Relaxed structures from a DFT study of B on Si's site next to interstitial Fe in Si (Fd-3m)

They can include metastable forms, forms that only their symmetry keeps from distorting, and reference structures, such as a clean host or a free molecule. Many lattices were held, and may come from another functional. Learned potentials proposed many of the starting structures, and made any amorphous part.

A supercell with the defect (1 B, 1 Fe and 215 Si atoms, net moment 3 μB), relaxed in r2SCAN:
217
Lattice="16.3327 0 0 0 0 16.3327 0 -16.3327 0" pbc="T T T"
Si 0.68 -15.656 0.68
Si 6.119 -15.655 0.675
Si 11.574 -15.655 0.678
Si 3.405 -12.931 0.682
Si 8.847 -12.933 0.682
Si 14.294 -12.935 0.678
Si 0.682 -10.214 0.675
Si 6.125 -10.208 0.681
Si 11.571 -10.207 0.681
Si 3.401 -7.485 0.683
Si 8.847 -7.486 0.68
Si 14.294 -7.48 0.672
Si 0.679 -4.763 0.679
Si 6.123 -4.762 0.683
Si 11.571 -4.766 0.68
Si 3.401 -2.041 0.68
Si 8.851 -2.042 0.676
Si 14.294 -2.041 0.679
Si 4.764 -14.294 2.044
Si 10.21 -14.295 2.042
Si 15.653 -14.295 2.042
Si 2.041 -11.571 2.043
Si 7.486 -11.57 2.042
Si 12.933 -11.572 2.041
Si 4.763 -8.847 2.042
Si 10.209 -8.847 2.041
Si 15.652 -8.846 2.041
Si 2.038 -6.122 2.044
Si 7.485 -6.124 2.042
Si 12.934 -6.125 2.041
Si 4.76 -3.401 2.044
Si 10.209 -3.403 2.041
Si 15.653 -3.402 2.043
Si 2.04 -0.682 2.045
Si 7.484 -0.682 2.044
Si 12.933 -0.682 2.041
Si 3.4 -15.654 3.408
Si 8.853 -15.657 3.41
Si 14.294 -15.656 3.406
Si 0.681 -12.934 3.405
Si 6.125 -12.932 3.404
Si 11.572 -12.935 3.405
Si 3.401 -10.207 3.405
Si 8.847 -10.209 3.403
Si 14.294 -10.216 3.408
Si 0.676 -7.477 3.412
Si 6.122 -7.485 3.405
Si 11.569 -7.486 3.402
Si 3.396 -4.759 3.409
Si 8.844 -4.763 3.404
Si 14.29 -4.762 3.406
Si 0.677 -2.041 3.409
Si 6.113 -2.039 3.413
Si 11.571 -2.044 3.403
Si 2.039 -14.294 4.769
Si 7.486 -14.295 4.765
Si 12.934 -14.296 4.768
Si 4.764 -11.569 4.764
Si 10.21 -11.571 4.762
Si 15.653 -11.584 4.777
Si 2.039 -8.844 4.766
Si 7.485 -8.847 4.764
Si 12.933 -8.846 4.762
Si 4.76 -6.123 4.765
Si 10.207 -6.125 4.763
Si 15.652 -6.105 4.782
Si 2.035 -3.398 4.775
Si 7.482 -3.401 4.766
Si 12.93 -3.402 4.767
Si 4.743 -0.683 4.785
Si 10.222 -0.683 4.777
Si 15.65 -0.681 4.774
Si 0.68 -15.653 6.136
Si 6.12 -15.653 6.128
Si 11.595 -15.661 6.147
Si 14.297 -12.959 6.147
Si 3.404 -12.932 6.125
Si 8.846 -12.931 6.124
Si 0.68 -10.21 6.127
Si 6.123 -10.207 6.127
Si 11.57 -10.208 6.122
Si 3.396 -7.48 6.13
Si 8.844 -7.485 6.126
Si 14.29 -7.483 6.127
Si 6.116 -4.759 6.13
Si 11.567 -4.765 6.124
Si 8.845 -2.042 6.127
Si 14.287 -2.044 6.135
Si 0.668 -4.729 6.16
Si 3.366 -2.034 6.161
Si 4.76 -14.293 7.489
Si 10.208 -14.301 7.478
Si 15.649 -14.327 7.529
Si 2.044 -11.569 7.484
Si 7.485 -11.571 7.487
Si 12.941 -11.568 7.477
Si 4.76 -8.844 7.487
Si 10.209 -8.847 7.485
Si 15.653 -8.844 7.486
Si 2.035 -6.112 7.489
Si 7.482 -6.122 7.487
Si 12.931 -6.121 7.487
Si 4.751 -3.397 7.491
Si 10.206 -3.404 7.484
Si 15.654 -3.345 7.542
Si 1.985 -0.686 7.543
Si 7.483 -0.681 7.488
Si 12.964 -0.68 7.529
Si 3.39 -15.651 8.847
Si 8.848 -15.656 8.849
Si 0.687 -12.937 8.841
Si 6.123 -12.933 8.848
Si 11.582 -12.941 8.821
Si 3.401 -10.21 8.849
Si 8.853 -10.215 8.847
Si 14.295 -10.21 8.847
Si 0.677 -7.48 8.848
Si 6.115 -7.478 8.85
Si 11.571 -7.486 8.845
Si 8.846 -4.762 8.847
Si 14.288 -4.754 8.844
Si 6.117 -2.039 8.85
Si 11.573 -2.048 8.841
Si 14.452 -15.816 8.943
Si 3.367 -4.73 8.856
Si 0.524 -1.888 9.002
Si 1.999 -14.326 10.213
Si 7.487 -14.294 10.208
Si 12.951 -14.309 10.177
Si 4.751 -11.583 10.209
Si 10.223 -11.583 10.208
Si 15.664 -11.575 10.198
Si 2.041 -8.843 10.205
Si 7.486 -8.846 10.207
Si 12.934 -8.847 10.206
Si 4.745 -6.105 10.205
Si 10.222 -6.111 10.205
Si 15.651 -6.114 10.207
Si 7.484 -3.4 10.206
Si 12.965 -3.359 10.208
Si 1.986 -3.346 10.203
Si 4.753 -0.679 10.21
Si 10.216 -0.689 10.199
B 15.661 -0.686 10.199
Si 0.585 -15.815 11.408
Si 14.454 -1.946 11.405
Fe 14.373 -15.734 11.489
Si 6.122 -15.655 11.568
Si 11.562 -15.655 11.566
Si 3.381 -12.957 11.566
Si 8.85 -12.935 11.568
Si 14.295 -12.92 11.566
Si 0.68 -10.208 11.565
Si 6.12 -10.214 11.567
Si 11.574 -10.211 11.567
Si 3.4 -7.482 11.568
Si 8.853 -7.48 11.565
Si 14.294 -7.483 11.565
Si 0.682 -4.754 11.569
Si 6.121 -4.761 11.569
Si 11.596 -4.742 11.56
Si 3.391 -2.042 11.572
Si 8.848 -2.041 11.566
Si 4.761 -14.293 12.928
Si 10.214 -14.288 12.934
Si 15.684 -14.309 12.911
Si 2.05 -11.566 12.92
Si 7.488 -11.57 12.928
Si 12.927 -11.574 12.934
Si 4.764 -8.844 12.927
Si 10.21 -8.846 12.926
Si 15.653 -8.846 12.926
Si 2.04 -6.12 12.927
Si 7.485 -6.123 12.926
Si 12.934 -6.119 12.924
Si 4.76 -3.399 12.929
Si 10.209 -3.41 12.919
Si 15.651 -3.359 12.892
Si 1.999 -0.677 12.896
Si 7.487 -0.681 12.927
Si 12.952 -0.71 12.91
Si 3.381 -15.656 14.265
Si 8.85 -15.655 14.288
Si 14.296 -15.656 14.3
Si 0.707 -12.94 14.28
Si 6.125 -12.933 14.289
Si 11.565 -12.927 14.296
Si 3.405 -10.207 14.291
Si 8.847 -10.207 14.289
Si 14.294 -10.211 14.287
Si 0.682 -7.484 14.288
Si 6.125 -7.485 14.291
Si 11.573 -7.484 14.286
Si 3.404 -4.765 14.291
Si 8.847 -4.765 14.29
Si 14.299 -4.742 14.262
Si 11.58 -2.065 14.281
Si 0.687 -2.049 14.285
Si 6.123 -2.041 14.289
Si 12.928 -14.288 15.647
Si 15.653 -11.582 15.639
Si 12.933 -8.847 15.649
Si 10.21 -6.126 15.65
Si 15.653 -6.111 15.635
Si 4.751 -0.679 15.638
Si 10.221 -0.68 15.64
Si 15.663 -0.69 15.645
Si 2.05 -14.3 15.654
Si 7.488 -14.294 15.651
Si 4.766 -11.57 15.651
Si 10.206 -11.566 15.655
Si 2.042 -8.845 15.65
Si 7.487 -8.846 15.651
Si 4.764 -6.125 15.653
Si 2.044 -3.405 15.652
Si 7.485 -3.401 15.65
Si 12.942 -3.41 15.651

A supercell with the defect (1 B, 1 Fe and 63 Si atoms, net moment 3 μB), relaxed in r2SCAN:
65
Lattice="10.8884 0 0 0 0 10.8885 0 -10.8885 0" pbc="T T T"
Si 6.034 -10.368 0.528
Si 3.567 -1.951 0.515
Fe 3.483 -10.304 0.602
Si 0.671 -10.213 0.676
Si 3.404 -7.472 0.679
Si 8.839 -7.504 0.677
Si 0.701 -4.751 0.672
Si 6.127 -4.757 0.679
Si 8.839 -2.043 0.685
Si 4.794 -8.858 2.025
Si 10.213 -8.845 2.045
Si 2.038 -6.125 2.044
Si 7.497 -6.118 2.029
Si 4.765 -3.363 2.005
Si 10.208 -3.408 2.032
Si 2.064 -0.708 2.02
Si 7.449 -0.678 2.014
Si 3.409 -10.214 3.413
Si 8.835 -10.214 3.387
Si 0.677 -7.484 3.407
Si 6.156 -7.489 3.396
Si 3.411 -4.752 3.381
Si 8.848 -4.763 3.407
Si 0.681 -2.062 3.403
Si 6.128 -2.049 3.403
Si 7.493 -8.857 4.768
Si 2.04 -8.846 4.76
Si 4.767 -6.123 4.761
Si 10.206 -6.124 4.765
Si 2.052 -3.409 4.763
Si 7.486 -3.403 4.769
Si 4.772 -0.689 4.765
Si 10.204 -0.683 4.769
Si 0.697 -10.214 6.138
Si 6.124 -10.212 6.136
Si 3.409 -7.506 6.134
Si 8.844 -7.484 6.128
Si 0.676 -4.763 6.124
Si 6.118 -4.744 6.148
Si 3.399 -2.044 6.132
Si 8.82 -2.039 6.151
Si 4.758 -8.878 7.522
Si 10.205 -8.856 7.48
Si 2.054 -6.119 7.474
Si 7.483 -6.119 7.488
Si 4.769 -3.352 7.531
Si 10.202 -3.402 7.486
Si 2.069 -0.68 7.522
Si 7.437 -0.693 7.535
Si 8.836 -10.21 8.848
Si 0.689 -7.488 8.818
Si 6.128 -7.493 8.845
Si 3.403 -4.758 8.843
Si 0.68 -2.048 8.844
Si 3.555 -10.37 8.938
Si 8.824 -4.744 8.852
Si 5.974 -1.902 8.998
Si 2.059 -8.859 10.178
Si 7.452 -8.876 10.215
Si 4.774 -6.12 10.197
Si 10.211 -6.122 10.205
Si 2.077 -3.364 10.205
Si 7.441 -3.353 10.202
B 4.781 -0.682 10.19
Si 10.206 -0.688 10.201

A supercell with the defect (1 B, 1 Fe and 63 Si atoms, net moment 3 μB), relaxed in HSE06:
65
Lattice="10.8884 0 0 0 0 10.8885 0 -10.8885 0" pbc="T T T"
Si 6.039 -10.367 0.525
Si 3.568 -1.953 0.514
Fe 3.464 -10.294 0.616
Si 0.664 -10.212 0.679
Si 3.405 -7.468 0.678
Si 8.838 -7.504 0.677
Si 0.701 -4.75 0.672
Si 6.129 -4.757 0.678
Si 8.839 -2.045 0.683
Si 4.804 -8.853 2.029
Si 10.21 -8.844 2.046
Si 2.039 -6.123 2.044
Si 7.497 -6.118 2.028
Si 4.767 -3.364 2.003
Si 10.206 -3.411 2.031
Si 2.051 -0.72 2.032
Si 7.452 -0.68 2.011
Si 3.405 -10.214 3.419
Si 8.833 -10.216 3.386
Si 0.678 -7.485 3.407
Si 6.158 -7.485 3.402
Si 3.412 -4.751 3.381
Si 8.847 -4.765 3.407
Si 0.673 -2.071 3.411
Si 6.128 -2.048 3.401
Si 7.494 -8.858 4.768
Si 2.039 -8.845 4.762
Si 4.767 -6.121 4.762
Si 10.208 -6.125 4.764
Si 2.054 -3.412 4.765
Si 7.486 -3.402 4.768
Si 4.773 -0.69 4.766
Si 10.202 -0.682 4.77
Si 0.698 -10.215 6.139
Si 6.125 -10.213 6.136
Si 3.409 -7.505 6.135
Si 8.844 -7.485 6.127
Si 0.676 -4.764 6.125
Si 6.118 -4.743 6.148
Si 3.4 -2.046 6.132
Si 8.82 -2.039 6.151
Si 4.76 -8.877 7.519
Si 10.204 -8.857 7.479
Si 2.055 -6.119 7.473
Si 7.485 -6.119 7.486
Si 4.772 -3.352 7.53
Si 10.204 -3.401 7.486
Si 2.073 -0.681 7.52
Si 7.438 -0.695 7.535
Si 8.836 -10.211 8.848
Si 0.681 -7.483 8.814
Si 6.129 -7.494 8.844
Si 3.404 -4.758 8.842
Si 0.682 -2.048 8.844
Si 3.557 -10.369 8.933
Si 8.824 -4.743 8.852
Si 5.975 -1.904 8.996
Si 2.053 -8.851 10.167
Si 7.455 -8.875 10.213
Si 4.776 -6.119 10.195
Si 10.209 -6.12 10.205
Si 2.079 -3.365 10.204
Si 7.442 -3.353 10.197
B 4.791 -0.686 10.181
Si 10.207 -0.688 10.2

A supercell with the defect (1 B, 1 Fe and 63 Si atoms, net moment 3 μB), relaxed in PBEsol:
65
Lattice="10.8884 0 0 0 0 10.8885 0 -10.8885 0" pbc="T T T"
Si 6.016 -10.374 0.529
Si 3.573 -1.935 0.509
Fe 3.488 -10.308 0.597
Si 0.691 -10.217 0.667
Si 3.41 -7.491 0.676
Si 8.841 -7.51 0.676
Si 0.705 -4.752 0.67
Si 6.126 -4.758 0.679
Si 8.839 -2.039 0.686
Si 4.803 -8.863 2.02
Si 10.224 -8.851 2.04
Si 2.042 -6.133 2.041
Si 7.5 -6.118 2.028
Si 4.762 -3.357 2.002
Si 10.21 -3.407 2.032
Si 2.076 -0.713 2.008
Si 7.442 -0.674 2.015
Si 3.418 -10.217 3.393
Si 8.837 -10.211 3.384
Si 0.678 -7.486 3.406
Si 6.157 -7.49 3.393
Si 3.413 -4.753 3.377
Si 8.85 -4.763 3.407
Si 0.686 -2.054 3.399
Si 6.13 -2.053 3.404
Si 2.044 -8.852 4.75
Si 7.492 -8.856 4.769
Si 4.766 -6.123 4.761
Si 10.207 -6.126 4.764
Si 2.052 -3.408 4.762
Si 7.487 -3.405 4.772
Si 4.774 -0.689 4.761
Si 10.202 -0.682 4.771
Si 0.7 -10.213 6.137
Si 6.121 -10.211 6.137
Si 3.409 -7.511 6.132
Si 8.842 -7.481 6.129
Si 0.675 -4.762 6.121
Si 3.397 -2.039 6.131
Si 6.115 -4.74 6.151
Si 8.817 -2.038 6.155
Si 4.75 -8.883 7.529
Si 10.203 -8.855 7.481
Si 2.054 -6.118 7.471
Si 7.479 -6.117 7.49
Si 10.2 -3.404 7.485
Si 4.766 -3.343 7.538
Si 2.068 -0.676 7.531
Si 7.429 -0.695 7.543
Si 0.692 -7.489 8.817
Si 6.128 -7.496 8.845
Si 3.402 -4.758 8.845
Si 0.678 -2.052 8.843
Si 8.834 -10.21 8.851
Si 8.82 -4.741 8.854
Si 3.554 -10.374 8.957
Si 5.958 -1.885 9.014
Si 2.065 -8.863 10.171
Si 7.444 -8.882 10.223
Si 4.773 -6.124 10.198
Si 10.21 -6.122 10.205
Si 2.08 -3.356 10.208
Si 7.433 -3.344 10.203
B 4.765 -0.667 10.208
Si 10.21 -0.688 10.2

A supercell with the defect (1 B, 1 Fe and 63 Si atoms, net moment 3 μB), relaxed in RPBE:
65
Lattice="10.8884 0 0 0 0 10.8885 0 -10.8885 0" pbc="T T T"
Si 6.027 -10.371 0.528
Si 3.57 -1.945 0.511
Fe 3.482 -10.302 0.602
Si 0.682 -10.216 0.67
Si 3.408 -7.483 0.675
Si 8.841 -7.508 0.677
Si 0.703 -4.752 0.671
Si 6.127 -4.758 0.679
Si 8.84 -2.041 0.685
Si 4.804 -8.856 2.026
Si 10.22 -8.849 2.042
Si 2.041 -6.13 2.042
Si 7.499 -6.118 2.029
Si 4.763 -3.361 2.004
Si 10.208 -3.409 2.032
Si 2.066 -0.718 2.018
Si 7.446 -0.676 2.015
Si 3.413 -10.216 3.402
Si 8.837 -10.213 3.385
Si 0.678 -7.486 3.406
Si 6.159 -7.487 3.398
Si 3.413 -4.753 3.378
Si 8.849 -4.763 3.407
Si 0.681 -2.061 3.405
Si 6.129 -2.051 3.403
Si 7.493 -8.858 4.77
Si 2.042 -8.849 4.754
Si 4.766 -6.122 4.762
Si 10.207 -6.126 4.764
Si 2.053 -3.41 4.763
Si 7.486 -3.404 4.771
Si 4.773 -0.689 4.763
Si 10.202 -0.682 4.771
Si 0.698 -10.213 6.137
Si 6.122 -10.212 6.137
Si 3.41 -7.508 6.132
Si 8.843 -7.482 6.128
Si 0.676 -4.762 6.122
Si 3.399 -2.041 6.131
Si 6.115 -4.741 6.15
Si 8.818 -2.037 6.153
Si 4.754 -8.879 7.525
Si 10.203 -8.856 7.48
Si 2.055 -6.117 7.471
Si 7.481 -6.117 7.489
Si 10.201 -3.403 7.485
Si 4.768 -3.346 7.536
Si 2.068 -0.678 7.525
Si 7.433 -0.695 7.54
Si 8.835 -10.21 8.85
Si 0.687 -7.485 8.814
Si 6.129 -7.495 8.845
Si 3.403 -4.758 8.844
Si 0.679 -2.05 8.844
Si 3.555 -10.372 8.944
Si 8.821 -4.741 8.854
Si 5.967 -1.893 9.006
Si 2.058 -8.856 10.166
Si 7.448 -8.879 10.22
Si 4.774 -6.123 10.197
Si 10.208 -6.121 10.206
Si 2.078 -3.361 10.208
Si 7.437 -3.348 10.203
B 4.773 -0.676 10.198
Si 10.208 -0.688 10.2
